Relaxed surfaces of Hf3ZrC4 (Pm-3m)

Miller indices refer to the conventional cell with roughly a = 4.7 Å. A slab's termination, or an adsorbate's site, needn't be the most stable one. Unless it was free, the lattice is the bulk crystal's, which may come from another functional.

A (100) slab with CO added as an adsorbate (C17Hf12OZr4), relaxed in r2SCAN with the first 16 atoms held:
34
Lattice="4.6584 4.6584 0 -4.6584 4.6584 0 0 0 21.9877" pbc="T T F"
Zr 0 0 6.302
C 0 2.329 6.27
C -2.329 4.658 6.27
Zr 0 4.658 6.302
C 2.329 4.658 6.27
C 0 6.988 6.27
Hf -2.329 2.329 6.357
Hf 2.329 2.329 6.357
C 0 0 8.579
C -2.329 2.329 8.579
Hf 0 2.329 8.579
C 2.329 2.329 8.579
Hf -2.329 4.658 8.579
C 0 4.658 8.579
Hf 2.329 4.658 8.579
Hf 0 6.988 8.579
Zr 0 0 10.842
Zr 0 4.658 10.836
Hf -2.329 2.329 10.879
C 0 2.322 10.935
Hf 2.329 2.329 10.879
C -2.337 4.658 10.935
C 2.337 4.658 10.935
C 0 6.995 10.935
Hf 0 2.413 13.122
Hf -2.245 4.658 13.122
Hf 2.245 4.658 13.123
Hf 0 6.903 13.122
C -2.329 2.329 13.227
C 2.329 2.329 13.227
C 0 4.658 13.226
C 0 0 13.43
C -4.653 4.659 14.743
O -4.647 4.659 15.923

A (100) slab with CO added as an adsorbate (C17Hf12OZr4), relaxed in r2SCAN with the first 16 atoms held:
34
Lattice="4.6584 4.6584 0 -4.6584 4.6584 0 0 0 21.9877" pbc="T T F"
C 0 0 6.233
C 0 4.658 6.233
C -2.329 2.329 6.272
Hf 0 2.329 6.336
C 2.329 2.329 6.272
Hf -2.329 4.658 6.336
Hf 2.329 4.658 6.336
Hf 0 6.988 6.336
Zr 0 0 8.579
Hf -2.329 2.329 8.579
C 0 2.329 8.579
Hf 2.329 2.329 8.579
C -2.329 4.658 8.579
Zr 0 4.658 8.579
C 2.329 4.658 8.579
C 0 6.988 8.579
Hf -0.001 2.329 10.839
Hf -0.001 6.988 10.842
C -0.001 0.009 10.935
C -2.322 2.329 10.93
C 2.32 2.329 10.93
C -0.001 4.649 10.935
Hf -2.33 4.658 10.877
Hf 2.328 4.659 10.877
Hf -2.251 6.988 13.106
Hf 2.246 6.988 13.105
C -2.331 4.659 13.223
Zr -0.002 4.736 13.151
C 2.327 4.658 13.223
C -0.002 6.988 13.201
Zr -0.002 9.239 13.151
C -0.002 2.329 13.376
C -0.019 2.329 14.689
O -0.037 2.329 15.872
